Relaxed crystal structures

LuYAl2O6 (Pmn21), relaxed in PBE:
{"group": "Pmn2_1", "cell": {"a": 7.414, "b": 5.385, "c": 5.177}, "sites": [["Lu", "2a", 0, 0.6881, 0.062], ["Y", "2a", 0, 0.1926, 0.532], ["Al", "4b", 0.2501, 0.25, 0.0457], ["O", "2a", 0, 0.7764, 0.6439], ["O", "2a", 0, 0.2786, 0.9564], ["O", "4b", 0.2016, 0.4555, 0.341], ["O", "4b", 0.2997, 0.0498, 0.745]]}

LuYAl2O6 (Pmc21), relaxed in PBE:
{"group": "Pmc2_1", "cell": {"a": 7.414, "b": 5.176, "c": 5.385}, "sites": [["Lu", "2a", 0, 0.7346, 0.063], ["Y", "2b", 0.5, 0.7645, 0.9432], ["Al", "4c", 0.248, 0.2485, 0.0014], ["O", "2a", 0, 0.848, 0.4711], ["O", "2b", 0.5, 0.6607, 0.526], ["O", "4c", 0.1987, 0.4519, 0.299], ["O", "4c", 0.2966, 0.0482, 0.7039]]}
